Relaxed structures from a DFT study of a free-standing (110) film of 9 cation layers cut from rock salt (Fm-3m) ZnO; bare

They can include metastable forms, forms that only their symmetry keeps from distorting, and reference structures, such as a clean host or a free molecule. Many lattices were held, and may come from another functional. Learned potentials proposed many of the starting structures, and made any amorphous part.

A film (9 O and 9 Zn atoms), relaxed in r2SCAN+rVV10:
18
Lattice="3.0118 0 0 0 4.2594 0 0 0 25.9" pbc="T T F"
O 0 2.128 6.979
Zn 0.001 4.258 7.042
Zn 1.505 2.127 8.335
O 1.507 4.257 8.403
O 0.001 2.126 9.947
Zn 0 4.254 9.969
Zn 1.507 2.124 11.429
O 1.506 4.255 11.44
O 0 2.125 12.95
Zn 0 4.254 12.95
Zn 1.505 2.124 14.471
O 1.505 4.254 14.46
Zn 3.009 4.253 15.931
O 3.011 2.124 15.953
O 1.505 4.254 17.497
Zn 1.504 2.123 17.565
O 3.01 2.124 18.921
Zn 3.01 4.251 18.858
